Relaxed surfaces of InMg5Bi4 (P-3m1)

Miller indices refer to the conventional cell with roughly a = 4.7 Å, c = 15.0 Å. A slab's termination, or an adsorbate's site, needn't be the most stable one. Unless it was free, the lattice is the bulk crystal's, which may come from another functional.

A (0001) slab (8 Bi, 2 In and 10 Mg atoms), relaxed in r2SCAN:
20
Lattice="4.7006 0 0 0 8.1416 0 0 0 29.64" pbc="T T F"
In 0 0.031 7.593
Bi 0 2.732 9.079
Bi 2.35 6.756 9.145
Mg 2.35 1.383 10.144
Mg 0 5.38 10.12
Mg 0 2.661 12.033
Mg 2.35 6.826 12.128
Bi 0 5.409 13.145
Bi 2.35 1.371 13.212
Mg 0 0.005 14.81
Mg 2.35 4.066 14.83
Bi 0 2.7 16.428
Bi 2.35 6.803 16.496
Mg 0 5.387 17.512
Mg 2.35 1.41 17.607
Mg 0 2.688 19.496
Mg 2.35 6.833 19.52
Bi 0 5.457 20.495
Bi 2.35 1.338 20.561
In 2.35 4.04 22.047

A (0001) slab (16 Bi, 4 In and 20 Mg atoms), relaxed in r2SCAN with the first 22 atoms held:
40
Lattice="4.7006 8.1416 0 -4.7006 8.1416 0 0 0 29.64" pbc="T T F"
In 0 0.031 6.343
In 0 8.172 6.343
Bi 0 2.732 7.829
Bi 0 10.874 7.829
Bi -2.35 6.756 7.895
Bi 2.35 6.756 7.895
Mg 0 5.38 8.87
Mg -2.35 9.525 8.894
Mg 2.35 9.525 8.894
Mg 0 13.522 8.87
Mg 0 2.661 10.783
Mg 0 10.803 10.783
Mg -2.35 6.826 10.878
Mg 2.35 6.826 10.878
Bi 0 5.409 11.895
Bi 0 13.551 11.895
Bi -2.35 9.513 11.962
Bi 2.35 9.513 11.962
Mg 0 0.005 13.56
Mg 0 8.146 13.56
Mg -2.35 12.208 13.58
Mg 2.35 12.208 13.58
Bi 2.222 6.681 15.22
Bi -0.011 11.156 15.211
Bi -2.126 6.821 15.274
Bi -0.062 2.313 15.447
Mg 0.012 5.087 16.327
Mg 1.964 9.354 16.343
Mg 0.083 13.966 16.297
Mg -2.135 9.556 16.513
Mg 0.049 11.457 18.127
Mg -0.667 2.545 18.248
Mg 2.172 6.626 18.214
Mg -2.011 6.763 18.291
Bi 0.077 14.134 19.32
Bi 0.049 5.002 19.414
Bi 1.64 9.249 19.442
Bi -1.507 9.409 19.477
In 2.082 12.211 21.047
In -1.972 12.257 21.044
